Cs2Sn2Br3Cl2I (Amm2)

This crystal was modelled from Cs2Sn2Cl5I (Amm2; itself a constructed crystal) by replacing 60% of the Cl by Br in an ordered pattern.

Structure relaxed by HSE06 in our DFT code. Also run on that structure: SCAN (VASP). Relaxed separately: r2SCAN (our DFT code).

Computing times, on virtual CPUs of a shared Intel Xeon server
Method | k-points | One run
HSE06 (our DFT code) | 5×3×3 | 4 min on 2 CPUs
HSE06 (VASP) | 3×2×2 | not given
r2SCAN (our DFT code) | 5×3×3 | 2.9 min on 1 CPU
SCAN (VASP) | 5×3×3 | not given
DD-r2SCANH (VASP) | 3×2×2 | not given
One run is the wall time to compute the 10-atom cell from scratch, at fixed geometry with those k-points, plus any analysis of its bands, orbitals and charges, which differs between methods. One run of DD-r2SCANH (VASP) leaves out the run for its permittivity. Semilocal runs correct the energies, forces and stresses of HSE06 (VASP) for a coarse k-mesh, and a single run's time leaves them out.

A machine-learned potential finds that this structure, once disturbed, distorts and gains at least 10 meV per atom. Spin-orbit coupling is left out of the properties listed below, though the crystal holds I. The formation energy's elemental references include the Br2 molecule and the I2 molecule.

data_Cs2Sn2Br3Cl2I
_symmetry_space_group_name_H-M 'Amm2'
_symmetry_Int_Tables_number 38
_cell_length_a 5.576
_cell_length_b 12.215
_cell_length_c 11.924
_cell_angle_alpha 90
_cell_angle_beta 90
_cell_angle_gamma 90
loop_
_atom_site_label
_atom_site_fract_x
_atom_site_fract_y
_atom_site_fract_z
Br1 0.5 0 0.2116
Cl1 0 0.2224 0.2317
Br2 0.5 0.2254 0.4635
Sn1 0.5 0.2416 0.2333
I1 0.5 0 0.7494
Cs1 0 0 0.9988
Cs2 0 0 0.451

At 0 K, PBEsol in our DFT code finds a vibration that is very soft or unstable. The machine-learned potential SevenNet-l3i5 relaxes the crystal into a higher symmetry, or very nearly so.

Property | Method and value
Band gap (eV) | HSE06 gives 1.38, r2SCAN gives 0.89, SCAN gives 1.08
Formation energy (eV/atom) | HSE06 gives −1.357, r2SCAN gives −1.477
Volume per atom (Å³) | HSE06 gives 40.61, r2SCAN gives 39.70
Harmonic-mean electron mass (m_e) | r2SCAN gives 0.197
Harmonic-mean hole mass (m_e) | r2SCAN gives 0.11

In HSE06 the gap is direct. PBEsol in our DFT code disagrees on the band gap, giving 0.46 eV. Local-orbital LDA in the program CP2K disagrees on the volume per atom, giving 36.58 Å³.